Relaxed structures: amorphous Ti84Si10Ba6 oxide

A learned potential made each cell by melting and quenching, and DFT then relaxed it at 0 K.

A cell of the glass, with its volume free (Ba2O66Si3Ti29), relaxed in r2SCAN+rVV10:
100
Lattice="10.8054 0 0 0 10.8054 0 0 0 10.8054" pbc="T T T"
Si 9.166 3.337 0.019
Ti 3.748 1.821 0.153
O 10.203 6.569 0.229
O 2.623 0.186 0.518
O 5.326 2.69 0.597
O 4.563 6.443 0.678
Ti 6.402 7.576 0.891
Ti 4.2 9.841 0.917
O 8.005 8.538 0.951
O 3.027 8.506 1.243
O 2.09 5.325 1.421
O 8.674 3.118 1.554
O 10.265 9.245 1.664
O 3.057 2.626 1.759
Ti 0.106 5.992 1.857
Ti 3.182 6.812 1.867
O 8.115 0.489 2.032
O 4.404 0.528 2.18
O 5.457 9.005 2.247
Ti 5.037 2.962 2.407
O 6.604 6.723 2.543
Ti 8.541 9.585 2.454
Si 8.154 2.002 2.6
O 1.213 7.322 2.607
Ti 1.944 3.944 2.743
O 9.416 6.583 2.73
O 0.183 4.357 2.755
O 4.916 4.627 2.853
Ti 2.979 0.945 3.237
O 6.687 2.395 3.189
Ti 0.612 8.983 3.271
O 1.897 10.213 3.325
O 1.354 2.113 3.426
O 4.042 6.99 3.544
Ti 8.012 6.257 3.815
Ti 5.67 8.054 3.751
O 7.606 8.595 3.905
O 9.694 9.833 3.915
O 9.007 2.047 4.007
O 3.974 2.434 3.998
O 7.968 4.531 4.114
O 2.634 4.815 4.147
Ti 10.778 2.219 4.586
Ti 4.355 5.312 4.642
O 3.706 0.361 5.028
O 6.114 6.523 5.046
Ti 7.264 3.152 5.133
O 0.419 8.466 5.054
O 5.581 3.846 5.32
O 8.992 6.816 5.333
Ti 9.152 8.567 5.343
O 4.994 8.809 5.384
O 0.395 0.809 5.614
O 0.084 3.711 5.568
Ti 4.69 2.012 5.709
O 6.412 1.57 5.859
Si 3.94 9.881 6.02
O 3.807 5.447 6.435
O 2.493 9.259 6.385
Ti 0.768 10.027 6.386
O 7.572 8.711 6.635
O 8.25 3.429 6.695
Ti 6.311 7.396 6.73
O 9.983 9.119 6.963
Ti 9.937 3.963 7.098
O 4.035 2.732 7.214
O 4.664 10.584 7.287
O 7.197 6.102 7.637
O 8.839 0.531 7.684
Ba 1.172 7.068 7.889
Ti 3.513 4.425 7.958
O 9.838 5.524 7.991
O 1.622 4.314 8.102
O 5.183 7.804 8.149
O 0.861 10.592 8.123
O 10.544 2.636 8.196
Ti 8.42 9.603 8.227
Ba 6.585 2.228 8.728
O 6.824 10.093 8.848
O 5.154 4.676 8.914
Ti 5.01 9.727 8.925
Ti 10.007 0.916 9.03
O 3.172 6.136 9.067
Ti 8.309 6.052 9.054
O 8.892 7.832 9.134
O 3.119 9.426 9.203
Ti 1.123 3.113 9.475
Ti 4.849 6.342 9.57
O 3.008 2.932 9.741
O 9.5 10.109 9.798
Ti 1.679 10.207 9.84
O 0.868 1.315 9.996
O 8.276 4.377 9.964
O 8.869 1.898 10.13
O 4.795 0.4 10.154
O 0.781 8.647 10.155
O 6.83 6.564 10.268
O 5.288 8.734 10.604
O 10.749 3.78 10.747
Ti 9.868 8.378 10.757

A cell of the glass, with its volume free (Ba2O66Si4Ti28), relaxed in r2SCAN+rVV10:
100
Lattice="10.6537 0 0 0 10.6537 0 0 0 10.6537" pbc="T T T"
Ti 10.518 4.382 0.02
O 9.89 8.28 0.236
O 4.252 6.534 0.357
O 5.856 9.274 0.524
O 3.223 1.198 0.731
O 5.659 4.276 0.763
O 3.123 8.778 0.908
O 9.795 2.476 0.99
Ti 4.375 2.934 1.142
O 3.007 4.069 1.268
O 7.446 7.178 1.351
Ti 2.143 10.213 1.42
O 7.359 1.424 1.452
O 0.225 0.204 1.647
Si 3.636 7.384 1.575
O 0.301 4.732 1.756
Ti 10.002 9.039 1.845
Ti 6.449 8.658 2.12
Si 10.578 1.733 2.21
O 8.325 9.701 2.178
O 2.49 6.548 2.442
O 1.155 8.776 2.395
O 1.335 2.417 2.644
Ti 1.858 4.598 2.624
O 4.842 7.706 2.636
O 4.582 2.474 2.837
O 2.855 0.138 3.004
Ti 7.503 0.626 3.1
O 6.049 10.208 3.162
O 9.815 7.726 3.264
Ba 6.304 5.112 3.361
O 9.661 1.518 3.55
Ti 3.032 1.798 3.722
Ti 1.071 7.427 3.742
O 7.079 7.708 3.893
O 2.655 3.834 4.174
O 0.99 5.637 4.228
O 6.961 1.952 4.256
Ti 8.577 8.129 4.687
O 8.275 4.528 4.763
O 8.229 9.972 4.823
O 2.168 8.259 4.926
O 0.201 10.266 5.148
O 4.158 1.182 5.223
O 1.864 1.524 5.18
Ti 0.004 1.527 5.284
Ba 4.722 9.08 5.254
O 5.163 3.824 5.487
Ti 5.805 2.054 5.667
O 0.017 3.392 5.667
Ti 1.675 4.598 5.689
O 10.441 7.705 5.699
Ti 8.724 3.612 6.108
O 9.001 1.451 6.176
Ti 1.025 9.133 6.156
Si 8.078 0.097 6.27
O 8.039 7.267 6.294
O 6.498 0.335 6.421
O 3.045 5.648 6.479
Ti 2.903 1.525 6.818
O 2.655 3.336 6.79
O 5.479 6.144 6.767
O 7.147 2.803 6.925
Ti 4.414 4.423 7.048
O 2.707 10.019 6.987
Ti 9.718 6.458 7.098
O 0.751 5.625 7.164
O 0.733 1.227 7.269
O 4.746 2.123 7.439
O 8.82 4.925 7.377
O 8.761 9.801 7.384
Ti 6.68 7.035 7.622
O 5.846 8.624 7.858
O 0.615 9.066 8.064
O 5.814 4.269 8.496
Ti 2.138 5.911 8.494
Ti 6.373 2.529 8.577
O 9.385 7.27 8.629
O 2.771 7.616 8.703
O 2.633 1.622 8.807
Ti 2.458 9.36 8.75
O 3.617 4.926 8.944
Ti 9.525 9.283 8.947
Ti 0.683 1.341 9.033
O 6.941 0.681 9.325
O 4.216 10.3 9.288
O 0.26 2.999 9.405
Ti 6.17 9.68 9.425
O 6.684 6.459 9.456
O 9.687 0.413 9.648
O 7.834 8.835 9.642
O 7.836 2.978 9.695
Si 3.763 1.106 9.851
O 1.061 5.547 9.878
O 4.95 2.196 10.031
Ti 5.215 5.35 10.023
O 1.595 10.354 10.085
Ti 8.318 6.998 10.476
Ti 8.344 1.571 10.583
O 9.011 5.333 10.574

A cell of the glass, with its volume free (Ba2O66Si3Ti29), relaxed in r2SCAN+rVV10:
100
Lattice="10.5804 0 0 0 10.5804 0 0 0 10.5804" pbc="T T T"
O 4.572 2.316 0.157
O 5.943 5.05 0.174
O 5.919 0.32 0.409
O 10.536 4.649 0.435
O 1.531 9.936 0.511
O 2.179 7.047 0.559
O 8.766 1.169 0.898
Ti 9.347 2.936 0.914
O 10.152 7.614 1.006
Ti 1.748 3.835 1.36
O 3.489 4.664 1.441
Ti 7.455 10.5 1.38
O 8.197 5.623 1.529
Ti 1.246 8.642 1.512
O 6.875 8.688 1.49
Ti 5.132 8.677 1.586
Ti 4.741 1.455 1.802
Ti 9.985 6.011 1.787
O 4.919 6.804 1.877
O 2.658 2.132 1.958
Ti 6.404 5.615 2.001
O 0.29 2.984 2.233
O 4.227 10.319 2.224
Ti 3.057 6.308 2.328
O 6.443 1.593 2.397
O 1.298 5.515 2.483
O 8.593 3.002 2.65
O 2.688 8.219 2.766
O 5.987 4.138 2.888
O 0.122 9.401 2.897
O 7.879 10.397 3.279
Si 2.603 1.843 3.575
O 5.381 8.664 3.63
Ti 7.066 2.89 3.674
O 9.61 6.227 3.651
O 4.213 2.11 3.813
O 6.811 6.427 3.82
O 2.306 0.316 4.043
Ti 10.092 3.001 4.024
O 3.669 6.036 4.04
Ti 3.62 9.599 4.053
Ti 9.634 9.976 4.119
O 1.627 2.893 4.349
O 9.918 1.311 4.432
Si 8.283 6.818 4.421
O 8.467 8.414 4.412
Ti 6.689 9.812 4.739
O 8.416 3.766 4.791
Ti 4.98 7.139 4.81
O 6.76 1.691 5.088
O 4.957 10.545 5.082
O 3.519 8.277 5.304
Ba 1.338 6.817 5.498
Ti 4.795 1.853 5.743
O 0.048 4.177 5.715
O 10.578 9.393 5.748
O 6.397 8.298 5.846
O 5.25 3.653 5.947
O 8.332 6.251 5.993
O 7.975 10.348 6.042
Ti 1.86 3.326 6.27
O 3.076 1.914 6.407
Ti 8.914 4.498 6.499
O 2.931 4.723 6.54
O 5.197 6.367 6.459
Ti 7.525 1.516 6.968
O 7.745 3.251 7.129
Ti 9.469 9.796 7.096
O 5.669 1.301 7.32
Ti 4.73 4.727 7.279
Ti 6.851 7.318 7.384
O 9.3 1.096 7.574
O 0.993 2.921 7.799
O 8.529 8.338 7.799
O 6.628 5.505 8.105
O 3.063 8.299 8.335
O 9.374 4.741 8.35
O 5.809 8.319 8.43
O 1.34 5.514 8.457
O 4.936 3.354 8.663
O 10.27 9.968 8.834
O 4.368 10.548 8.918
Ba 1.957 0.86 9.037
O 7.352 1.205 9.015
Si 4.419 8.915 9.002
Ti 0.424 4.138 9.085
O 3.812 5.632 9.075
O 0.476 7.673 9.14
Ti 5.527 1.394 9.3
Ti 2.16 6.958 9.319
Ti 9.139 0.77 9.567
Ti 7.571 5.151 9.655
Ti 9.408 8.216 9.665
O 8.226 6.813 9.79
O 10.35 2.185 9.965
O 2.187 3.597 10.182
Ti 4.216 4.289 10.188
O 8.059 3.542 10.401
O 8.498 9.697 10.446
O 4.347 8.528 10.552

A cell of the glass, with its volume free (Ba2O66Si4Ti28), relaxed in r2SCAN+rVV10:
100
Lattice="10.6156 0 0 0 10.6156 0 0 0 10.6156" pbc="T T T"
Ti 6.285 5.604 0.02
O 1.96 4.146 0.106
O 8.22 6.542 0.102
O 3.944 8.901 0.093
Ti 8.122 0.171 0.236
O 7.04 1.72 0.234
O 4.232 5.949 0.338
O 1.44 0.525 0.431
O 9.566 1.375 0.417
O 9.187 9.046 0.573
O 4.76 0.651 0.718
Ti 5.241 2.353 1.141
O 6.053 7.265 1.086
Si 0.239 1.176 1.33
O 8.894 3.997 1.34
Ti 4.196 7.637 1.311
O 0.061 5.973 1.401
Si 2.148 3.549 1.597
O 3.553 2.744 1.726
Ti 8.912 5.831 1.657
O 2.477 7.483 1.924
O 0.938 2.497 1.964
O 6.863 5.224 2.005
Ti 9.293 9.027 2.338
O 7.78 10.308 2.252
O 10.558 0.093 2.527
Ba 2.907 10.594 2.619
O 6.226 2.798 2.677
O 2.123 4.72 2.712
Ti 1.306 6.347 2.658
O 8.169 7.516 2.701
Ti 6.389 6.789 2.85
O 5.168 8.725 2.76
Ti 8.051 3.448 2.878
O 0.117 7.934 3.025
O 4.573 6.375 3.309
O 9.052 2.06 3.361
Ti 6.327 9.95 3.391
O 5.254 0.713 3.537
O 8.98 5.051 3.626
O 3.367 2.167 4.328
Ti 9.831 0.77 4.416
Ti 5.325 2.456 4.419
O 2.03 8.889 4.38
O 9.512 9.504 4.428
O 0.947 6.241 4.635
O 7.252 3.527 4.768
O 6.648 6.36 4.777
Ti 0.299 8.153 4.836
O 0.856 0.979 5.011
O 6.911 9.439 5.028
O 4.831 4.156 5.109
Ti 4.618 6.105 5.105
Ti 8.266 5.554 5.224
Ti 2.221 2.102 5.647
O 9.199 7.187 5.577
O 1.235 3.666 5.716
Si 2.783 8.912 5.841
O 5.887 1.564 5.941
Si 1.43 5.277 5.913
O 4.104 7.929 5.883
O 8.834 1.46 5.952
O 3.032 5.487 5.991
Ti 8.207 8.728 6.114
O 3.186 10.456 6.174
Ti 7.609 2.87 6.46
O 1.427 8.258 6.563
O 8.582 4.47 6.66
O 9.533 9.737 6.848
O 5.341 5.904 6.927
O 3.54 2.353 6.962
Ti 4.455 4.178 7.076
O 0.655 5.795 7.223
Ti 4.606 0.716 7.307
O 6.097 3.482 7.587
O 7.277 8.265 7.58
Ti 9.4 0.714 7.76
Ti 5.051 7.569 7.828
O 4.979 9.497 7.962
O 0.467 1.265 8.209
O 8.302 2.277 8.261
Ti 0.673 7.5 8.307
O 3.394 4.443 8.479
O 3.583 7.091 8.605
O 5.678 1.181 8.709
O 9.515 7.517 8.675
O 3.331 0.487 8.897
O 1.187 9.136 8.995
O 8.644 10.369 9.113
Ti 1.618 0.203 9.243
Ba 10.09 4.315 9.24
Ti 6.759 2.842 9.321
O 6.25 6.912 9.257
Ti 7.909 8.037 9.441
O 7.483 4.473 9.64
O 1.257 6.454 9.658
Ti 2.868 5.583 9.757
Ti 5.001 10.186 9.859
O 6.693 9.486 10.246
O 5.387 3.671 10.489

A cell of the glass, with its volume free (Ba2O66Si3Ti29), relaxed in r2SCAN+rVV10:
100
Lattice="10.7238 0 0 0 10.7238 0 0 0 10.7238" pbc="T T T"
O 9.402 8.01 0.211
O 7.087 3.294 0.304
O 7.38 5.864 0.44
O 4.652 5.179 0.496
Ti 9.116 6.203 0.786
O 5.912 0.589 0.859
O 1.102 4.061 0.999
Ti 6.233 4.639 1.188
Ti 3.127 4.158 1.339
Ti 10.396 2.929 1.36
O 3.94 8.496 1.398
O 0.308 9.545 1.356
O 3.289 0.385 1.549
O 4.748 3.108 1.71
Ti 7.666 0.703 1.781
O 0.525 1.446 1.825
O 9.306 4.557 1.769
O 0.274 6.852 1.797
Ti 2.263 9.608 1.76
Ti 4.737 1.333 2.119
O 2.805 5.786 2.157
Ti 9.704 8.596 2.207
O 8.735 2.136 2.284
O 8.532 7.032 2.486
O 8.379 9.923 2.577
Si 1.528 6.617 2.766
O 2.505 3.093 2.877
O 5.885 6.752 2.922
O 6.389 1.046 3.149
O 6.907 4.354 3.128
Ti 4.411 7.793 3.135
O 2.246 8.073 3.094
Ti 8.717 3.754 3.352
O 1.592 10.489 3.4
Ti 0.667 1.247 3.632
O 10.62 3.329 3.684
O 5.004 9.392 3.788
Ti 7.454 6.509 3.929
O 10.169 8.706 3.956
O 4.275 1.484 4.076
O 1.171 5.93 4.204
Ti 3.131 2.887 4.484
O 9.173 5.266 4.49
Ti 5.527 0.12 4.744
O 9.837 0.794 4.745
O 4.39 4.305 4.702
O 3.989 7.08 4.845
Ti 8.703 9.541 4.849
O 7.647 7.988 4.895
O 8.1 2.818 4.989
Ti 6.211 3.919 5.014
O 1.772 1.703 5.088
Ti 0.121 4.648 5.081
O 7.216 10.541 5.351
O 6.712 5.506 5.524
Ba 1.519 9.15 5.586
Si 9.252 1.97 5.796
O 2.02 4.116 5.762
Ti 3.257 5.688 5.777
O 10.451 3.026 6.18
O 5.88 2.663 6.296
O 4.46 10.514 6.251
O 9.549 9.351 6.469
O 2.028 6.911 6.627
Ti 1.587 2.291 6.977
O 10.553 5.674 7.057
O 8.955 1.268 7.222
Ba 5.859 7.841 7.24
O 3.42 2.304 7.287
O 4.138 5.51 7.283
O 1.631 0.5 7.398
Ti 3.46 0.14 7.755
Si 1.035 6.536 7.821
Ti 9.057 10.316 7.936
Ti 5.242 2.478 7.984
O 7.943 6.774 8.199
Ti 9.033 5.507 8.281
O 8.243 3.887 8.418
O 3.408 9.207 8.375
O 7.424 9.864 8.442
O 0.943 3.027 8.501
O 0.455 7.79 8.641
O 6.826 1.723 8.723
O 5.268 3.981 8.911
O 1.862 5.586 8.874
O 4.657 0.851 8.995
Ti 3.903 5.16 9.211
O 10.281 10.257 9.299
O 4.256 6.921 9.488
Ti 8.126 2.63 9.725
Ti 6.397 0.127 9.754
Ti 0.91 4.182 9.827
O 10.067 5.469 9.906
O 5.538 9.24 9.981
O 2.86 3.856 10.195
Ti 3.909 8.536 10.158
Ti 0.205 8.873 10.178
O 9.965 2.826 10.348
O 8.104 0.733 10.626
O 2.082 9.088 10.6

A cell of the glass, with its volume free (Ba2O66Si3Ti29), relaxed in r2SCAN+rVV10:
100
Lattice="10.6232 0 0 0 10.6232 0 0 0 10.6232" pbc="T T T"
O 3.111 2.247 0.046
O 0.133 9.372 0.053
O 8.203 3.526 0.248
O 4.278 6.284 0.226
O 5.262 8.759 0.185
O 9.069 1.153 0.319
O 0.532 3.333 0.409
Ti 7.001 5.01 0.601
O 6.274 1.492 0.823
O 1.801 7.688 0.974
Si 5.102 7.405 1.058
O 7.671 9.621 1.066
Ti 9.808 4.079 1.216
O 5.593 4.103 1.302
O 6.631 6.85 1.334
Ti 2.869 0.761 1.458
O 9.719 7.521 1.71
O 1.185 1.257 1.762
Ba 2.816 4.763 1.948
O 8.356 5.26 1.953
Ti 5.582 2.472 2.119
Ti 0.51 8.601 2.063
O 9.89 10.1 2.367
O 3.903 1.984 2.516
O 4.367 7.602 2.497
Si 8.25 9.879 2.537
O 0.26 4.788 2.712
O 2.867 9.994 2.735
O 9.369 2.709 2.85
Ti 10.459 1.157 2.926
Ti 7.942 6.807 2.994
O 5.45 10.301 3.204
O 7.949 8.58 3.426
O 7.997 0.479 3.585
Ti 4.184 9.018 3.635
O 6.391 2.339 3.814
O 0.751 8.444 3.765
O 4.705 4.28 3.862
O 6.515 6.588 4.012
Ti 8.156 2.899 4.339
Si 10.596 5.175 4.263
O 0.774 0.696 4.351
O 9.362 6.286 4.36
Ti 6.365 0.075 4.745
O 7.505 4.495 4.83
O 1.42 5.749 4.765
Ti 4.615 2.751 5.009
O 2.932 8.502 4.968
O 2.805 2.709 5.143
Ti 5.565 5.384 5.056
Ti 1.324 9.597 5.172
O 9.969 4.044 5.299
O 5.517 8.979 5.261
O 5.16 1.071 5.683
O 4.139 6.343 5.657
O 8.332 1.941 5.853
Ti 2.416 6.788 5.882
O 10.084 9.69 5.853
Ti 8.459 5.761 6.116
O 5.412 3.785 6.261
O 7.447 10.109 6.315
O 2.365 0.049 6.401
Ti 1.857 1.768 6.39
O 8.454 7.719 6.422
O 1.141 8.147 6.501
O 0.028 1.62 6.638
O 6.632 6.164 6.646
Ti 6.61 8.23 6.59
Ti 9.053 0.279 6.747
O 10.039 6.153 7.226
Ti 9.521 3.001 7.281
Ti 10.098 8.171 7.252
O 8.183 4.3 7.363
O 2.111 5.977 7.553
O 2.632 2.413 7.906
Ti 6.315 4.424 8.074
O 6.074 8.597 8.188
O 9.578 9.781 8.228
O 0.225 3.78 8.28
O 4.627 5.141 8.294
Ba 4.469 0.382 8.363
O 8.899 1.65 8.412
Ti 0.578 5.557 8.637
O 6.349 2.796 8.879
O 0.441 7.601 8.988
O 3.143 7.949 8.965
Ti 3.443 6.079 9.127
O 6.974 0.124 9.358
O 0.907 1.176 9.421
O 6.894 5.438 9.494
Ti 1.832 2.819 9.606
Ti 10.055 0.316 9.741
O 8.289 7.859 9.653
O 2.125 4.904 9.77
Ti 7.485 1.833 10.078
Ti 1.975 8.703 10.108
Ti 6.912 9.103 10.066
O 10.092 5.633 10.316
Ti 9.792 7.458 10.442
O 2.866 10.208 10.601
